Relaxed crystal structures

GaAlV4O8 (I-4m2), relaxed in r2SCAN+U:
{"group": "I-4m2", "cell": {"a": 5.84, "c": 8.441}, "sites": [["Al", "2a", 0, 0, 0], ["Ga", "2c", 0, 0.5, 0.25], ["V", "8i", 0.259, 0, 0.3741], ["O", "8i", 0.759, 0, 0.6215], ["O", "8i", 0.7549, 0, 0.1245]]}

GaV2O4 (I-4m2), relaxed in HSE06:
{"group": "I-4m2", "cell": {"a": 5.855, "c": 8.503}, "sites": [["Ga", "2a", 0, 0, 0], ["Ga", "2c", 0, 0.5, 0.25], ["V", "8i", 0.2588, 0, 0.3759], ["O", "8i", 0.7582, 0, 0.6209], ["O", "8i", 0.7482, 0, 0.1305]]}

GaV2O4 (Cm), relaxed in r2SCAN+U:
{"group": "Cm", "cell": {"a": 10.349, "b": 5.872, "c": 10.347, "beta": 110.86}, "sites": [["Ga", "2a", 0, 0, 0], ["Ga", "2a", 0.1248, 0, 0.3748], ["Ga", "2a", 0.4926, 0, 0.4937], ["Ga", "2a", 0.6176, 0, 0.8688], ["V", "2a", 0.0543, 0, 0.6812], ["V", "2a", 0.3118, 0, 0.9402], ["V", "2a", 0.5514, 0, 0.1815], ["V", "2a", 0.8118, 0, 0.4403], ["V", "4b", 0.3071, 0.2578, 0.6862], ["V", "4b", 0.3067, 0.2623, 0.1862], ["O", "2a", 0.1863, 0, 0.5673], ["O", "2a", 0.1915, 0, 0.0667], ["O", "2a", 0.4253, 0, 0.8075], ["O", "2a", 0.4257, 0, 0.3021], ["O", "2a", 0.6771, 0, 0.0613], ["O", "2a", 0.6843, 0, 0.5586], ["O", "2a", 0.9323, 0, 0.3154], ["O", "2a", 0.9353, 0, 0.8083], ["O", "4b", 0.1841, 0.2415, 0.8089], ["O", "4b", 0.1836, 0.2613, 0.3095], ["O", "4b", 0.4298, 0.251, 0.0636], ["O", "4b", 0.43, 0.2511, 0.5629]]}

GaV2O4 (C2/c), relaxed in r2SCAN+U:
{"group": "C2/c", "cell": {"a": 13.315, "b": 8.343, "c": 5.903, "beta": 115.03}, "sites": [["Ga", "8f", 0.1291, 0.1244, 0.3801], ["V", "4c", 0.25, 0.25, 0], ["V", "4e", 0, 0.7671, 0.25], ["V", "8f", 0.125, 0.4985, 0.1231], ["O", "4e", 0, 0.0037, 0.25], ["O", "4e", 0, 0.5246, 0.25], ["O", "8f", 0.1242, 0.2478, 0.114], ["O", "8f", 0.1244, 0.2491, 0.6352], ["O", "8f", 0.2469, 0.4955, 0.992]]}
